Relaxed structures from a DFT study of a single Cu adatom on Cu(111) with Ta in a quarter of its top layer

They can include metastable forms and reference structures, such as a clean host or a free molecule. Learned potentials proposed many of the starting structures, and made any amorphous part.

A clean slab (Cu60Ta4), relaxed in r2SCAN+rVV10 with the first 32 atoms held:
64
Lattice="10.0709 0 0 5.0354 8.7217 0 0 0 21.7" pbc="T T F"
Cu 1.259 0.727 2
Cu 3.777 0.727 2
Cu 6.294 0.727 2
Cu 8.812 0.727 2
Cu 2.518 2.907 2
Cu 5.035 2.907 2
Cu 7.553 2.907 2
Cu 10.071 2.907 2
Cu 3.777 5.088 2
Cu 6.294 5.088 2
Cu 8.812 5.088 2
Cu 11.33 5.088 2
Cu 5.035 7.268 2
Cu 7.553 7.268 2
Cu 10.071 7.268 2
Cu 12.589 7.268 2
Cu 2.518 1.454 4.056
Cu 5.035 1.454 4.056
Cu 7.553 1.454 4.056
Cu 10.071 1.454 4.056
Cu 3.777 3.634 4.056
Cu 6.294 3.634 4.056
Cu 8.812 3.634 4.056
Cu 11.33 3.634 4.056
Cu 5.035 5.814 4.056
Cu 7.553 5.814 4.056
Cu 10.071 5.814 4.056
Cu 12.589 5.814 4.056
Cu 6.294 7.995 4.056
Cu 8.812 7.995 4.056
Cu 11.33 7.995 4.056
Cu 13.848 7.995 4.056
Cu 0.003 0.002 6.104
Cu 2.515 0.002 6.104
Cu 5.038 0.002 6.104
Cu 7.55 0.002 6.104
Cu 1.259 2.177 6.104
Cu 3.777 2.18 6.111
Cu 6.294 2.177 6.104
Cu 8.812 2.18 6.111
Cu 2.52 4.362 6.104
Cu 5.033 4.362 6.104
Cu 7.556 4.362 6.104
Cu 10.068 4.362 6.104
Cu 3.777 6.538 6.104
Cu 6.294 6.541 6.111
Cu 8.812 6.538 6.104
Cu 11.33 6.541 6.111
Cu 3.777 0.718 8.19
Cu 8.812 0.718 8.19
Cu 2.51 2.912 8.19
Cu 5.043 2.912 8.19
Cu 7.545 2.912 8.19
Cu 10.079 2.912 8.19
Cu 6.294 5.079 8.19
Cu 11.33 5.079 8.19
Cu 5.028 7.273 8.19
Cu 7.561 7.273 8.19
Cu 10.063 7.273 8.19
Cu 12.597 7.273 8.19
Ta 1.259 0.727 8.313
Ta 6.294 0.727 8.313
Ta 3.777 5.088 8.313
Ta 8.812 5.088 8.313

A clean slab (Cu60Ta4), relaxed in PBEsol with the first 32 atoms held:
64
Lattice="10.08 0 0 5.04 8.7295 0 0 0 21.7195" pbc="T T F"
Cu 1.26 0.727 2.002
Cu 3.78 0.727 2.002
Cu 6.3 0.727 2.002
Cu 8.82 0.727 2.002
Cu 2.52 2.91 2.002
Cu 5.04 2.91 2.002
Cu 7.56 2.91 2.002
Cu 10.08 2.91 2.002
Cu 3.78 5.092 2.002
Cu 6.3 5.092 2.002
Cu 8.82 5.092 2.002
Cu 11.34 5.092 2.002
Cu 5.04 7.275 2.002
Cu 7.56 7.275 2.002
Cu 10.08 7.275 2.002
Cu 12.6 7.275 2.002
Cu 2.52 1.455 4.059
Cu 5.04 1.455 4.059
Cu 7.56 1.455 4.059
Cu 10.08 1.455 4.059
Cu 3.78 3.637 4.059
Cu 6.3 3.637 4.059
Cu 8.82 3.637 4.059
Cu 11.34 3.637 4.059
Cu 5.04 5.82 4.059
Cu 7.56 5.82 4.059
Cu 10.08 5.82 4.059
Cu 12.6 5.82 4.059
Cu 6.3 8.002 4.059
Cu 8.82 8.002 4.059
Cu 11.34 8.002 4.059
Cu 13.86 8.002 4.059
Cu 0.001 0.001 6.108
Cu 2.519 0.001 6.108
Cu 5.041 0.001 6.108
Cu 7.559 0.001 6.108
Cu 1.26 2.181 6.108
Cu 3.78 2.182 6.117
Cu 6.3 2.181 6.108
Cu 8.82 2.182 6.117
Cu 2.521 4.365 6.108
Cu 5.039 4.365 6.108
Cu 7.561 4.365 6.108
Cu 10.079 4.365 6.108
Cu 3.78 6.546 6.108
Cu 6.3 6.547 6.117
Cu 8.82 6.546 6.108
Cu 11.34 6.547 6.117
Cu 3.78 0.719 8.205
Cu 8.82 0.719 8.205
Cu 2.513 2.914 8.205
Cu 5.047 2.914 8.205
Cu 7.553 2.914 8.205
Cu 10.087 2.914 8.205
Cu 6.3 5.084 8.205
Cu 11.34 5.084 8.205
Cu 5.033 7.279 8.205
Cu 7.567 7.279 8.205
Cu 10.073 7.279 8.205
Cu 12.607 7.279 8.205
Ta 1.26 0.727 8.295
Ta 6.3 0.727 8.295
Ta 3.78 5.092 8.295
Ta 8.82 5.092 8.295

A clean slab (Cu60Ta4), relaxed in RPBE with the first 32 atoms held:
64
Lattice="10.3891 0 0 5.1946 8.9972 0 0 0 22.3857" pbc="T T F"
Cu 1.299 0.75 2.063
Cu 3.896 0.75 2.063
Cu 6.493 0.75 2.063
Cu 9.091 0.75 2.063
Cu 2.597 2.999 2.063
Cu 5.194 2.999 2.063
Cu 7.792 2.999 2.063
Cu 10.389 2.999 2.063
Cu 3.896 5.248 2.063
Cu 6.493 5.248 2.063
Cu 9.091 5.248 2.063
Cu 11.688 5.248 2.063
Cu 5.195 7.498 2.063
Cu 7.792 7.498 2.063
Cu 10.389 7.498 2.063
Cu 12.986 7.498 2.063
Cu 2.597 1.5 4.184
Cu 5.195 1.5 4.184
Cu 7.792 1.5 4.184
Cu 10.389 1.5 4.184
Cu 3.896 3.749 4.184
Cu 6.493 3.749 4.184
Cu 9.091 3.749 4.184
Cu 11.688 3.749 4.184
Cu 5.195 5.998 4.184
Cu 7.792 5.998 4.184
Cu 10.389 5.998 4.184
Cu 12.986 5.998 4.184
Cu 6.493 8.248 4.184
Cu 9.091 8.248 4.184
Cu 11.688 8.248 4.184
Cu 14.285 8.248 4.184
Cu 0 0 6.29
Cu 2.597 0 6.29
Cu 5.194 0 6.29
Cu 7.792 0 6.29
Cu 1.299 2.249 6.29
Cu 3.896 2.249 6.314
Cu 6.493 2.249 6.29
Cu 9.091 2.249 6.314
Cu 2.597 4.499 6.29
Cu 5.195 4.499 6.29
Cu 7.792 4.499 6.29
Cu 10.389 4.499 6.29
Cu 3.896 6.748 6.29
Cu 6.493 6.748 6.314
Cu 9.091 6.748 6.29
Cu 11.688 6.748 6.314
Ta 1.299 0.75 8.485
Cu 3.896 0.738 8.473
Ta 6.493 0.75 8.485
Cu 9.091 0.738 8.473
Cu 2.587 3.005 8.473
Cu 5.205 3.005 8.473
Cu 7.782 3.005 8.473
Cu 10.399 3.005 8.473
Ta 3.896 5.248 8.485
Cu 6.493 5.237 8.473
Ta 9.091 5.248 8.485
Cu 11.688 5.237 8.473
Cu 5.184 7.504 8.473
Cu 7.802 7.504 8.473
Cu 10.379 7.504 8.473
Cu 12.997 7.504 8.473
